Relaxed structures from a DFT study of an adlayer of NO on Mo/N-terminated β-Mo2N(001)

They can include metastable forms and reference structures, such as a clean host or a free molecule. Learned potentials proposed many of the starting structures, and made any amorphous part.

A slab (Mo72N47O11), relaxed in rev-vdW-DF2 with the first 72 atoms held:
130
Lattice="12.0037 0 0 -3.0009 9.0027 0 0 0 27.5" pbc="T T F"
Mo 1.511 1.5 6
Mo 7.512 1.5 6
Mo -1.49 4.501 6
Mo 4.511 4.501 6
Mo 1.51 7.502 6
Mo 7.512 7.502 6
N 0.01 0 6.094
N 6.012 0 6.094
N 3.011 3.001 6.094
N 9.013 3.001 6.094
N 0.01 6.002 6.094
N 6.012 6.002 6.094
Mo 4.511 1.5 6.189
Mo 10.513 1.5 6.189
Mo 1.511 4.501 6.189
Mo 7.512 4.501 6.189
Mo -1.49 7.502 6.189
Mo 4.511 7.502 6.189
Mo 3.011 0 7.997
Mo 9.013 0 7.997
Mo 0.01 3.001 7.997
Mo 6.012 3.001 7.997
Mo 3.011 6.002 7.997
Mo 9.013 6.002 7.997
N 1.511 1.5 8.091
N 7.512 1.5 8.091
N -1.49 4.501 8.091
N 4.511 4.501 8.091
N 1.51 7.502 8.091
N 7.512 7.502 8.091
Mo 0.01 0 8.185
Mo 6.012 0 8.185
Mo 3.011 3.001 8.185
Mo 9.013 3.001 8.185
Mo 0.01 6.002 8.185
Mo 6.012 6.002 8.185
Mo 4.511 1.5 9.993
Mo 10.513 1.5 9.993
Mo 1.511 4.501 9.993
Mo 7.512 4.501 9.993
Mo -1.49 7.502 9.993
Mo 4.511 7.502 9.993
N 3.011 0 10.088
N 9.013 0 10.088
N 0.01 3.001 10.088
N 6.012 3.001 10.088
N 3.011 6.002 10.088
N 9.013 6.002 10.088
Mo 1.511 1.5 10.182
Mo 7.512 1.5 10.182
Mo -1.49 4.501 10.182
Mo 4.511 4.501 10.182
Mo 1.51 7.502 10.182
Mo 7.512 7.502 10.182
Mo 0.01 0 11.99
Mo 6.012 0 11.99
Mo 3.011 3.001 11.99
Mo 9.013 3.001 11.99
Mo 0.01 6.002 11.99
Mo 6.012 6.002 11.99
N 4.511 1.5 12.084
N 10.513 1.5 12.084
N 1.511 4.501 12.084
N 7.512 4.501 12.084
N -1.49 7.502 12.084
N 4.511 7.502 12.084
Mo 3.011 0 12.178
Mo 9.013 0 12.178
Mo 0.01 3.001 12.178
Mo 6.012 3.001 12.178
Mo 3.011 6.002 12.178
Mo 9.013 6.002 12.178
Mo 1.502 1.506 13.9
Mo -1.475 4.496 13.884
Mo 7.513 7.505 13.879
Mo 7.479 1.535 13.953
Mo 4.517 4.506 13.998
Mo 1.554 7.481 13.979
N 0.013 0 14.075
N 6.001 0.019 14.14
Mo 4.595 1.598 14.126
N 2.988 2.997 14.115
N 9.035 3.007 14.072
N -0.001 6.014 14.075
N 6.032 6.016 14.064
Mo 10.515 1.489 14.194
Mo 1.561 4.571 14.213
Mo 4.449 7.445 14.224
Mo -1.502 7.503 14.215
Mo 7.492 4.456 14.255
N 1.443 1.486 15.941
N -1.485 4.507 15.905
Mo 3.04 6.02 15.93
N 7.509 7.476 15.896
N 7.498 1.484 15.992
Mo 6.007 2.987 15.951
N 1.574 7.521 16.04
Mo -0.093 2.951 16.106
N 4.447 4.486 16.08
Mo 9.061 6.017 16.087
Mo 6.058 9 16.082
N 4.203 1.606 16.27
Mo 8.93 3.018 16.282
Mo 0.124 5.942 16.284
Mo 6.028 5.905 16.258
Mo -0.094 8.939 16.251
Mo 8.985 8.993 16.293
Mo 2.784 3.142 16.436
Mo 3.279 8.752 16.564
O 5.224 1.529 17.298
N 9.183 0.097 17.922
N -0.316 2.811 17.931
N 9.141 6.047 17.927
N 8.692 3.13 18.08
N 0.246 5.795 18.097
N 6.135 5.818 18.079
N -0.148 8.766 18.059
N 9.004 8.947 18.111
N 2.655 3.332 18.222
N 3.521 8.174 18.243
O 9.237 0.163 19.09
O -0.452 2.764 19.094
O 9.207 6.052 19.096
O -0.128 8.684 19.23
O 8.526 3.167 19.25
O 0.323 5.694 19.27
O 6.202 5.77 19.256
O 8.999 8.927 19.291
O 2.573 3.458 19.394
O 3.655 7.801 19.357

A slab (Mo72N47O11), relaxed in rev-vdW-DF2 with the first 72 atoms held:
130
Lattice="12.0037 0 0 -3.0009 9.0027 0 0 0 27.5" pbc="T T F"
Mo 1.511 1.5 6
Mo 7.512 1.5 6
Mo -1.49 4.501 6
Mo 4.511 4.501 6
Mo 1.51 7.502 6
Mo 7.512 7.502 6
N 0.01 0 6.094
N 6.012 0 6.094
N 3.011 3.001 6.094
N 9.013 3.001 6.094
N 0.01 6.002 6.094
N 6.012 6.002 6.094
Mo 4.511 1.5 6.189
Mo 10.513 1.5 6.189
Mo 1.511 4.501 6.189
Mo 7.512 4.501 6.189
Mo -1.49 7.502 6.189
Mo 4.511 7.502 6.189
Mo 3.011 0 7.997
Mo 9.013 0 7.997
Mo 0.01 3.001 7.997
Mo 6.012 3.001 7.997
Mo 3.011 6.002 7.997
Mo 9.013 6.002 7.997
N 1.511 1.5 8.091
N 7.512 1.5 8.091
N -1.49 4.501 8.091
N 4.511 4.501 8.091
N 1.51 7.502 8.091
N 7.512 7.502 8.091
Mo 0.01 0 8.185
Mo 6.012 0 8.185
Mo 3.011 3.001 8.185
Mo 9.013 3.001 8.185
Mo 0.01 6.002 8.185
Mo 6.012 6.002 8.185
Mo 4.511 1.5 9.993
Mo 10.513 1.5 9.993
Mo 1.511 4.501 9.993
Mo 7.512 4.501 9.993
Mo -1.49 7.502 9.993
Mo 4.511 7.502 9.993
N 3.011 0 10.088
N 9.013 0 10.088
N 0.01 3.001 10.088
N 6.012 3.001 10.088
N 3.011 6.002 10.088
N 9.013 6.002 10.088
Mo 1.511 1.5 10.182
Mo 7.512 1.5 10.182
Mo -1.49 4.501 10.182
Mo 4.511 4.501 10.182
Mo 1.51 7.502 10.182
Mo 7.512 7.502 10.182
Mo 0.01 0 11.99
Mo 6.012 0 11.99
Mo 3.011 3.001 11.99
Mo 9.013 3.001 11.99
Mo 0.01 6.002 11.99
Mo 6.012 6.002 11.99
N 4.511 1.5 12.084
N 10.513 1.5 12.084
N 1.511 4.501 12.084
N 7.512 4.501 12.084
N -1.49 7.502 12.084
N 4.511 7.502 12.084
Mo 3.011 0 12.178
Mo 9.013 0 12.178
Mo 0.01 3.001 12.178
Mo 6.012 3.001 12.178
Mo 3.011 6.002 12.178
Mo 9.013 6.002 12.178
Mo 1.497 1.514 13.902
Mo 7.51 1.509 13.93
Mo -1.484 4.509 13.879
Mo 7.49 7.529 13.929
Mo 4.54 4.469 13.955
Mo 1.513 7.522 13.953
Mo 4.572 1.601 14.128
N 2.984 3.013 14.118
N 9.042 3.013 14.067
N 0.013 6.014 14.082
N 6.02 6.008 14.062
N -2.972 9.001 14.07
N 5.993 0.019 14.157
Mo 10.461 1.432 14.234
Mo 1.505 4.52 14.202
Mo 7.5 4.467 14.247
Mo -1.498 7.48 14.212
Mo 4.57 7.547 14.219
N 1.426 1.492 15.938
Mo 6.025 3 15.918
N -1.498 4.523 15.898
Mo 6.036 8.971 15.926
N 7.542 1.487 15.962
N 4.478 4.418 16.005
N 1.509 7.535 16.005
N 7.458 7.478 15.98
Mo -0.106 2.959 16.086
Mo 3.056 6.026 16.083
Mo 9.055 6.031 16.102
Mo 6.056 5.84 16.247
Mo 11.959 0 16.283
N 4.175 1.577 16.252
Mo 8.94 3.033 16.277
Mo 0.091 5.939 16.305
Mo -0.124 8.925 16.257
Mo 3.267 8.853 16.437
Mo 2.764 3.106 16.451
O 5.221 1.57 17.272
N 4.417 8.681 17.792
N -0.272 2.892 17.926
N 3.065 6.014 17.925
N 9.125 6.079 17.944
N 11.748 0.036 18.091
N 8.754 3.091 18.086
N 6.169 5.657 18.061
N 0.112 5.835 18.118
N -0.307 8.753 18.059
O 5.642 8.865 18.059
N 2.69 3.134 18.244
O -0.372 2.877 19.092
O 3.097 6.053 19.095
O 9.174 6.103 19.113
O 6.206 5.522 19.232
O -0.409 8.679 19.228
O 11.576 0.034 19.258
O 8.636 3.104 19.26
O 0.126 5.76 19.297
O 2.642 3.122 19.425

A slab (Mo72N48O12), relaxed in rev-vdW-DF2 with the first 72 atoms held:
132
Lattice="12.0037 0 0 -3.0009 9.0027 0 0 0 27.5" pbc="T T F"
Mo 1.511 1.5 6
Mo 7.512 1.5 6
Mo -1.49 4.501 6
Mo 4.511 4.501 6
Mo 1.51 7.502 6
Mo 7.512 7.502 6
N 0.01 0 6.094
N 6.012 0 6.094
N 3.011 3.001 6.094
N 9.013 3.001 6.094
N 0.01 6.002 6.094
N 6.012 6.002 6.094
Mo 4.511 1.5 6.189
Mo 10.513 1.5 6.189
Mo 1.511 4.501 6.189
Mo 7.512 4.501 6.189
Mo -1.49 7.502 6.189
Mo 4.511 7.502 6.189
Mo 3.011 0 7.997
Mo 9.013 0 7.997
Mo 0.01 3.001 7.997
Mo 6.012 3.001 7.997
Mo 3.011 6.002 7.997
Mo 9.013 6.002 7.997
N 1.511 1.5 8.091
N 7.512 1.5 8.091
N -1.49 4.501 8.091
N 4.511 4.501 8.091
N 1.51 7.502 8.091
N 7.512 7.502 8.091
Mo 0.01 0 8.185
Mo 6.012 0 8.185
Mo 3.011 3.001 8.185
Mo 9.013 3.001 8.185
Mo 0.01 6.002 8.185
Mo 6.012 6.002 8.185
Mo 4.511 1.5 9.993
Mo 10.513 1.5 9.993
Mo 1.511 4.501 9.993
Mo 7.512 4.501 9.993
Mo -1.49 7.502 9.993
Mo 4.511 7.502 9.993
N 3.011 0 10.088
N 9.013 0 10.088
N 0.01 3.001 10.088
N 6.012 3.001 10.088
N 3.011 6.002 10.088
N 9.013 6.002 10.088
Mo 1.511 1.5 10.182
Mo 7.512 1.5 10.182
Mo -1.49 4.501 10.182
Mo 4.511 4.501 10.182
Mo 1.51 7.502 10.182
Mo 7.512 7.502 10.182
Mo 0.01 0 11.99
Mo 6.012 0 11.99
Mo 3.011 3.001 11.99
Mo 9.013 3.001 11.99
Mo 0.01 6.002 11.99
Mo 6.012 6.002 11.99
N 4.511 1.5 12.084
N 10.513 1.5 12.084
N 1.511 4.501 12.084
N 7.512 4.501 12.084
N -1.49 7.502 12.084
N 4.511 7.502 12.084
Mo 3.011 0 12.178
Mo 9.013 0 12.178
Mo 0.01 3.001 12.178
Mo 6.012 3.001 12.178
Mo 3.011 6.002 12.178
Mo 9.013 6.002 12.178
Mo 1.521 1.503 13.889
Mo 7.523 1.503 13.889
Mo 1.528 7.476 13.948
Mo 7.53 7.476 13.948
Mo -1.516 4.552 14.017
Mo 4.486 4.552 14.017
N 0.015 0.012 14.084
N 6.017 0.012 14.084
N 3.017 2.993 14.127
N 9.019 2.993 14.127
Mo 1.588 4.579 14.109
Mo 7.589 4.58 14.108
Mo 4.52 1.513 14.21
Mo 10.522 1.513 14.21
N 0.022 5.992 14.176
N 6.024 5.992 14.176
Mo -1.534 7.481 14.182
Mo 4.468 7.481 14.182
N 1.519 1.449 15.93
N 7.521 1.449 15.931
Mo 2.928 6.011 15.999
Mo 8.93 6.011 15.999
N 1.475 7.527 15.976
N 7.477 7.527 15.977
Mo 3.112 0.12 16.11
Mo 9.114 0.12 16.11
N -1.478 4.535 16.093
N 4.524 4.535 16.093
Mo -0.045 2.82 16.173
Mo 5.956 2.82 16.172
N 1.492 4.242 16.203
N 7.494 4.242 16.203
Mo -2.881 8.835 16.313
Mo 3.121 8.835 16.313
Mo 3.075 2.94 16.503
Mo 9.077 2.941 16.502
Mo -0.454 6.375 16.546
Mo 5.548 6.375 16.546
O 1.294 5.273 17.18
O 7.295 5.273 17.18
N 3.204 0.243 17.951
N 9.206 0.241 17.952
N -0.245 2.675 17.991
N 5.755 2.674 17.99
N -2.857 8.746 18.127
N 3.144 8.745 18.127
N 2.965 3.035 18.285
N 8.969 3.033 18.285
N -0.914 6.502 18.284
N 5.087 6.502 18.283
O 3.258 0.26 19.121
O 9.259 0.257 19.121
O -0.297 2.606 19.161
O 5.703 2.605 19.16
O -2.871 8.713 19.307
O 3.129 8.712 19.307
O -1.188 6.493 19.429
O 4.813 6.493 19.429
O 2.854 3.122 19.459
O 8.859 3.118 19.46

A slab (Mo72N48O12), relaxed in rev-vdW-DF2 with the first 72 atoms held:
132
Lattice="12.0037 0 0 -3.0009 9.0027 0 0 0 27.5" pbc="T T F"
Mo 1.511 1.5 6
Mo 7.512 1.5 6
Mo -1.49 4.501 6
Mo 4.511 4.501 6
Mo 1.51 7.502 6
Mo 7.512 7.502 6
N 0.01 0 6.094
N 6.012 0 6.094
N 3.011 3.001 6.094
N 9.013 3.001 6.094
N 0.01 6.002 6.094
N 6.012 6.002 6.094
Mo 4.511 1.5 6.189
Mo 10.513 1.5 6.189
Mo 1.511 4.501 6.189
Mo 7.512 4.501 6.189
Mo -1.49 7.502 6.189
Mo 4.511 7.502 6.189
Mo 3.011 0 7.997
Mo 9.013 0 7.997
Mo 0.01 3.001 7.997
Mo 6.012 3.001 7.997
Mo 3.011 6.002 7.997
Mo 9.013 6.002 7.997
N 1.511 1.5 8.091
N 7.512 1.5 8.091
N -1.49 4.501 8.091
N 4.511 4.501 8.091
N 1.51 7.502 8.091
N 7.512 7.502 8.091
Mo 0.01 0 8.185
Mo 6.012 0 8.185
Mo 3.011 3.001 8.185
Mo 9.013 3.001 8.185
Mo 0.01 6.002 8.185
Mo 6.012 6.002 8.185
Mo 4.511 1.5 9.993
Mo 10.513 1.5 9.993
Mo 1.511 4.501 9.993
Mo 7.512 4.501 9.993
Mo -1.49 7.502 9.993
Mo 4.511 7.502 9.993
N 3.011 0 10.088
N 9.013 0 10.088
N 0.01 3.001 10.088
N 6.012 3.001 10.088
N 3.011 6.002 10.088
N 9.013 6.002 10.088
Mo 1.511 1.5 10.182
Mo 7.512 1.5 10.182
Mo -1.49 4.501 10.182
Mo 4.511 4.501 10.182
Mo 1.51 7.502 10.182
Mo 7.512 7.502 10.182
Mo 0.01 0 11.99
Mo 6.012 0 11.99
Mo 3.011 3.001 11.99
Mo 9.013 3.001 11.99
Mo 0.01 6.002 11.99
Mo 6.012 6.002 11.99
N 4.511 1.5 12.084
N 10.513 1.5 12.084
N 1.511 4.501 12.084
N 7.512 4.501 12.084
N -1.49 7.502 12.084
N 4.511 7.502 12.084
Mo 3.011 0 12.178
Mo 9.013 0 12.178
Mo 0.01 3.001 12.178
Mo 6.012 3.001 12.178
Mo 3.011 6.002 12.178
Mo 9.013 6.002 12.178
Mo 1.526 1.484 13.895
Mo 7.508 1.517 13.886
Mo 7.522 7.495 13.887
Mo -1.486 4.526 13.978
Mo 4.483 4.537 13.958
Mo 1.528 7.483 13.959
N 0.009 0.004 14.082
N 6.02 0.022 14.075
N 3.005 2.995 14.118
N 9.025 3.002 14.076
Mo 1.587 4.594 14.11
N 6.025 6.013 14.072
Mo 4.515 1.516 14.2
Mo 10.501 1.48 14.219
Mo 7.519 4.499 14.203
N 0.018 5.995 14.161
Mo -1.501 7.491 14.184
Mo 4.466 7.481 14.259
N 1.482 1.443 15.933
N 7.512 1.513 15.903
Mo 3.005 6.027 15.939
N 7.482 7.495 15.904
N -1.444 4.54 16.024
N 4.448 4.482 16.006
N 1.493 7.508 15.996
Mo 9.046 0.036 16.088
Mo 3.057 0.075 16.076
Mo 6.026 3.003 16.1
Mo 8.893 5.942 16.087
Mo -0.079 2.846 16.238
N 1.527 4.194 16.199
Mo 8.997 3.046 16.285
Mo 5.878 6.024 16.276
Mo -2.921 8.877 16.313
Mo 3.032 8.951 16.285
Mo 3.091 2.871 16.475
Mo -0.297 6.361 16.593
O 1.421 5.235 17.186
N 9.113 0.073 17.931
N 3.227 0.247 17.923
N 5.978 2.929 17.941
N 8.618 5.789 17.922
N -0.208 2.732 18.052
N 8.927 2.993 18.103
N 5.67 6.132 18.079
N -2.89 8.806 18.126
N 3.167 8.781 18.09
N 3.072 2.981 18.264
N -0.604 6.568 18.341
O 9.162 0.081 19.1
O 3.326 0.281 19.088
O 5.984 2.884 19.112
O 8.463 5.743 19.081
O -0.248 2.692 19.225
O 8.865 2.966 19.282
O 5.535 6.166 19.253
O 3.226 8.686 19.267
O -2.872 8.751 19.305
O 3.038 3.064 19.441
O -0.774 6.662 19.506

A slab (Mo72N48O12), relaxed in rev-vdW-DF2 with the first 72 atoms held:
132
Lattice="12.0037 0 0 -3.0009 9.0027 0 0 0 27.5" pbc="T T F"
Mo 1.511 1.5 6
Mo 7.512 1.5 6
Mo -1.49 4.501 6
Mo 4.511 4.501 6
Mo 1.51 7.502 6
Mo 7.512 7.502 6
N 0.01 0 6.094
N 6.012 0 6.094
N 3.011 3.001 6.094
N 9.013 3.001 6.094
N 0.01 6.002 6.094
N 6.012 6.002 6.094
Mo 4.511 1.5 6.189
Mo 10.513 1.5 6.189
Mo 1.511 4.501 6.189
Mo 7.512 4.501 6.189
Mo -1.49 7.502 6.189
Mo 4.511 7.502 6.189
Mo 3.011 0 7.997
Mo 9.013 0 7.997
Mo 0.01 3.001 7.997
Mo 6.012 3.001 7.997
Mo 3.011 6.002 7.997
Mo 9.013 6.002 7.997
N 1.511 1.5 8.091
N 7.512 1.5 8.091
N -1.49 4.501 8.091
N 4.511 4.501 8.091
N 1.51 7.502 8.091
N 7.512 7.502 8.091
Mo 0.01 0 8.185
Mo 6.012 0 8.185
Mo 3.011 3.001 8.185
Mo 9.013 3.001 8.185
Mo 0.01 6.002 8.185
Mo 6.012 6.002 8.185
Mo 4.511 1.5 9.993
Mo 10.513 1.5 9.993
Mo 1.511 4.501 9.993
Mo 7.512 4.501 9.993
Mo -1.49 7.502 9.993
Mo 4.511 7.502 9.993
N 3.011 0 10.088
N 9.013 0 10.088
N 0.01 3.001 10.088
N 6.012 3.001 10.088
N 3.011 6.002 10.088
N 9.013 6.002 10.088
Mo 1.511 1.5 10.182
Mo 7.512 1.5 10.182
Mo -1.49 4.501 10.182
Mo 4.511 4.501 10.182
Mo 1.51 7.502 10.182
Mo 7.512 7.502 10.182
Mo 0.01 0 11.99
Mo 6.012 0 11.99
Mo 3.011 3.001 11.99
Mo 9.013 3.001 11.99
Mo 0.01 6.002 11.99
Mo 6.012 6.002 11.99
N 4.511 1.5 12.084
N 10.513 1.5 12.084
N 1.511 4.501 12.084
N 7.512 4.501 12.084
N -1.49 7.502 12.084
N 4.511 7.502 12.084
Mo 3.011 0 12.178
Mo 9.013 0 12.178
Mo 0.01 3.001 12.178
Mo 6.012 3.001 12.178
Mo 3.011 6.002 12.178
Mo 9.013 6.002 12.178
Mo 1.511 1.5 13.891
Mo 7.512 1.5 13.891
Mo -1.49 4.501 13.891
Mo 4.512 4.501 13.891
Mo 1.511 7.502 13.891
Mo 7.513 7.502 13.891
N 0.01 0 14.069
N 6.012 -0.001 14.068
N 3.011 3.001 14.069
N 9.013 3.001 14.068
N 0.01 6.002 14.069
N 6.012 6.002 14.069
Mo 4.512 1.5 14.236
Mo 10.514 1.5 14.236
Mo 1.511 4.501 14.236
Mo 7.513 4.502 14.236
Mo -1.49 7.503 14.236
Mo 4.512 7.502 14.235
N 1.511 1.5 15.906
N 7.513 1.5 15.906
N -1.49 4.501 15.906
N 4.512 4.501 15.906
N 1.511 7.502 15.906
N 7.513 7.502 15.906
Mo 3.011 0 16.093
Mo 9.013 0 16.093
Mo 0.01 3.001 16.093
Mo 6.012 3.001 16.093
Mo 3.012 6.002 16.093
Mo 9.013 6.002 16.093
Mo 0.011 0 16.271
Mo 6.013 0 16.271
Mo 3.011 3 16.271
Mo 9.014 3.001 16.271
Mo 0.011 6.002 16.271
Mo 6.013 6.001 16.271
N 0.01 2.999 17.942
N 6.013 2.999 17.941
N 3.011 6.001 17.942
N 9.013 6 17.941
N 0.01 9.001 17.942
N 6.012 9.001 17.941
N 6.012 -0.001 18.093
N 3.011 3 18.093
N 9.014 3.001 18.093
N 0.01 6 18.093
N 6.013 6.001 18.093
N -2.991 9.001 18.093
O 0.01 2.998 19.113
O 6.013 2.998 19.112
O 3.011 6 19.112
O 9.013 6 19.112
O 0.01 9 19.113
O 6.012 9.001 19.112
O 3.011 3 19.274
O 9.013 3 19.274
O 0.008 5.998 19.274
O 6.012 6 19.274
O -2.992 9 19.274
O 3.01 9.001 19.274

A slab (Mo72N50O14), relaxed in rev-vdW-DF2 with the first 72 atoms held:
136
Lattice="12.0037 0 0 -3.0009 9.0027 0 0 0 27.5" pbc="T T F"
Mo 1.511 1.5 6
Mo 7.512 1.5 6
Mo -1.49 4.501 6
Mo 4.511 4.501 6
Mo 1.51 7.502 6
Mo 7.512 7.502 6
N 0.01 0 6.094
N 6.012 0 6.094
N 3.011 3.001 6.094
N 9.013 3.001 6.094
N 0.01 6.002 6.094
N 6.012 6.002 6.094
Mo 4.511 1.5 6.189
Mo 10.513 1.5 6.189
Mo 1.511 4.501 6.189
Mo 7.512 4.501 6.189
Mo -1.49 7.502 6.189
Mo 4.511 7.502 6.189
Mo 3.011 0 7.997
Mo 9.013 0 7.997
Mo 0.01 3.001 7.997
Mo 6.012 3.001 7.997
Mo 3.011 6.002 7.997
Mo 9.013 6.002 7.997
N 1.511 1.5 8.091
N 7.512 1.5 8.091
N -1.49 4.501 8.091
N 4.511 4.501 8.091
N 1.51 7.502 8.091
N 7.512 7.502 8.091
Mo 0.01 0 8.185
Mo 6.012 0 8.185
Mo 3.011 3.001 8.185
Mo 9.013 3.001 8.185
Mo 0.01 6.002 8.185
Mo 6.012 6.002 8.185
Mo 4.511 1.5 9.993
Mo 10.513 1.5 9.993
Mo 1.511 4.501 9.993
Mo 7.512 4.501 9.993
Mo -1.49 7.502 9.993
Mo 4.511 7.502 9.993
N 3.011 0 10.088
N 9.013 0 10.088
N 0.01 3.001 10.088
N 6.012 3.001 10.088
N 3.011 6.002 10.088
N 9.013 6.002 10.088
Mo 1.511 1.5 10.182
Mo 7.512 1.5 10.182
Mo -1.49 4.501 10.182
Mo 4.511 4.501 10.182
Mo 1.51 7.502 10.182
Mo 7.512 7.502 10.182
Mo 0.01 0 11.99
Mo 6.012 0 11.99
Mo 3.011 3.001 11.99
Mo 9.013 3.001 11.99
Mo 0.01 6.002 11.99
Mo 6.012 6.002 11.99
N 4.511 1.5 12.084
N 10.513 1.5 12.084
N 1.511 4.501 12.084
N 7.512 4.501 12.084
N -1.49 7.502 12.084
N 4.511 7.502 12.084
Mo 3.011 0 12.178
Mo 9.013 0 12.178
Mo 0.01 3.001 12.178
Mo 6.012 3.001 12.178
Mo 3.011 6.002 12.178
Mo 9.013 6.002 12.178
Mo 1.486 1.541 13.935
Mo 7.488 1.542 13.935
Mo 1.495 7.506 13.911
Mo 7.497 7.506 13.91
Mo -1.468 4.485 13.977
Mo 4.533 4.485 13.977
N 3.009 3.014 14.119
N 9.011 3.014 14.119
Mo 1.453 4.498 14.103
Mo 7.455 4.498 14.103
N -2.997 8.996 14.106
N 3.005 8.996 14.106
Mo 4.516 1.507 14.165
Mo 10.518 1.507 14.165
N 0.005 6.013 14.156
N 6.006 6.013 14.156
Mo -1.503 7.514 14.201
Mo 4.499 7.514 14.201
N 1.491 7.541 15.947
N 7.493 7.541 15.947
N 1.547 1.528 15.971
N 7.549 1.528 15.971
Mo -0.032 2.906 16.031
Mo 5.97 2.907 16.031
N -1.477 4.531 16.037
N 4.526 4.531 16.037
Mo 3.021 0.028 16.061
Mo 9.023 0.029 16.061
N 1.868 4.349 16.177
N 7.87 4.347 16.177
Mo 3 6.113 16.198
Mo 9.001 6.113 16.198
Mo -0.007 0.1 16.351
Mo 5.995 0.101 16.351
Mo 3.229 2.858 16.522
Mo 9.231 2.858 16.522
Mo -0.229 6.199 16.549
Mo 5.775 6.199 16.548
O 0.847 4.469 17.156
O 6.849 4.468 17.156
N -0.496 2.317 17.815
N 5.506 2.316 17.814
N 3.142 0.141 17.911
N 9.144 0.142 17.912
N 2.913 6.103 18.03
N 8.914 6.102 18.03
N -2.868 8.894 18.146
N 3.134 8.895 18.146
N 3.028 2.938 18.305
N 9.029 2.938 18.305
N -0.378 6.436 18.314
N 5.625 6.437 18.313
O -0.424 2.356 18.99
O 5.579 2.356 18.989
O 3.221 0.181 19.079
O 9.223 0.182 19.079
O 2.772 6.042 19.192
O 8.772 6.042 19.192
O -2.794 8.864 19.322
O 3.208 8.865 19.322
O 2.96 2.97 19.481
O 8.96 2.97 19.481
O -0.407 6.51 19.493
O 5.595 6.511 19.492

A slab (Mo72N50O14), relaxed in rev-vdW-DF2 with the first 72 atoms held:
136
Lattice="12.0037 0 0 -3.0009 9.0027 0 0 0 27.5" pbc="T T F"
Mo 1.511 1.5 6
Mo 7.512 1.5 6
Mo -1.49 4.501 6
Mo 4.511 4.501 6
Mo 1.51 7.502 6
Mo 7.512 7.502 6
N 0.01 0 6.094
N 6.012 0 6.094
N 3.011 3.001 6.094
N 9.013 3.001 6.094
N 0.01 6.002 6.094
N 6.012 6.002 6.094
Mo 4.511 1.5 6.189
Mo 10.513 1.5 6.189
Mo 1.511 4.501 6.189
Mo 7.512 4.501 6.189
Mo -1.49 7.502 6.189
Mo 4.511 7.502 6.189
Mo 3.011 0 7.997
Mo 9.013 0 7.997
Mo 0.01 3.001 7.997
Mo 6.012 3.001 7.997
Mo 3.011 6.002 7.997
Mo 9.013 6.002 7.997
N 1.511 1.5 8.091
N 7.512 1.5 8.091
N -1.49 4.501 8.091
N 4.511 4.501 8.091
N 1.51 7.502 8.091
N 7.512 7.502 8.091
Mo 0.01 0 8.185
Mo 6.012 0 8.185
Mo 3.011 3.001 8.185
Mo 9.013 3.001 8.185
Mo 0.01 6.002 8.185
Mo 6.012 6.002 8.185
Mo 4.511 1.5 9.993
Mo 10.513 1.5 9.993
Mo 1.511 4.501 9.993
Mo 7.512 4.501 9.993
Mo -1.49 7.502 9.993
Mo 4.511 7.502 9.993
N 3.011 0 10.088
N 9.013 0 10.088
N 0.01 3.001 10.088
N 6.012 3.001 10.088
N 3.011 6.002 10.088
N 9.013 6.002 10.088
Mo 1.511 1.5 10.182
Mo 7.512 1.5 10.182
Mo -1.49 4.501 10.182
Mo 4.511 4.501 10.182
Mo 1.51 7.502 10.182
Mo 7.512 7.502 10.182
Mo 0.01 0 11.99
Mo 6.012 0 11.99
Mo 3.011 3.001 11.99
Mo 9.013 3.001 11.99
Mo 0.01 6.002 11.99
Mo 6.012 6.002 11.99
N 4.511 1.5 12.084
N 10.513 1.5 12.084
N 1.511 4.501 12.084
N 7.512 4.501 12.084
N -1.49 7.502 12.084
N 4.511 7.502 12.084
Mo 3.011 0 12.178
Mo 9.013 0 12.178
Mo 0.01 3.001 12.178
Mo 6.012 3.001 12.178
Mo 3.011 6.002 12.178
Mo 9.013 6.002 12.178
Mo 1.487 1.54 13.944
Mo 7.485 1.54 13.936
Mo 1.502 7.514 13.881
Mo 7.492 7.493 13.941
Mo -1.464 4.483 13.955
Mo 4.525 4.482 13.996
N 3.002 3.009 14.119
N 9.015 3.014 14.114
Mo 1.458 4.503 14.116
Mo 7.438 4.47 14.101
N 0 6.022 14.131
N 3.012 8.997 14.099
N 9.003 8.989 14.107
Mo 4.51 1.502 14.166
Mo 10.513 1.499 14.163
N 6.013 5.996 14.18
Mo -1.493 7.52 14.209
Mo 4.507 7.506 14.19
N 1.498 7.567 15.917
N 1.536 1.522 15.983
N 7.553 1.553 15.973
Mo -0.045 2.906 16.019
Mo 5.944 2.906 16.032
N 4.495 4.518 16.047
N -1.443 4.551 16.019
N 7.491 7.493 15.978
Mo 3.023 0.024 16.066
Mo 9.027 0.037 16.055
N 7.91 4.472 16.134
N 1.878 4.263 16.216
Mo 2.923 6.085 16.159
Mo 6.041 0.087 16.341
Mo 11.966 0.093 16.35
Mo 9.112 6.142 16.272
Mo 9.209 2.904 16.486
Mo -0.068 6.139 16.491
Mo 3.252 2.808 16.574
Mo 5.677 6.246 16.582
O 6.842 4.551 17.063
O 0.874 4.37 17.217
N -0.55 2.271 17.784
N 5.484 2.42 17.846
N 9.133 0.116 17.908
N 3.166 0.184 17.913
N 2.89 6.114 18
N 8.97 6.106 18.091
N -2.879 8.88 18.144
N 3.145 8.931 18.14
N -0.284 6.452 18.245
N 9.002 2.956 18.27
N 3.029 2.929 18.355
N 5.581 6.423 18.357
O -0.478 2.325 18.961
O 5.59 2.436 19.017
O 3.253 0.209 19.082
O 9.204 0.165 19.075
O 2.78 6.07 19.165
O 8.792 6.039 19.251
O -2.805 8.858 19.32
O 3.214 8.906 19.319
O 8.921 2.974 19.445
O -0.368 6.569 19.415
O 2.985 2.964 19.531
O 5.578 6.47 19.538
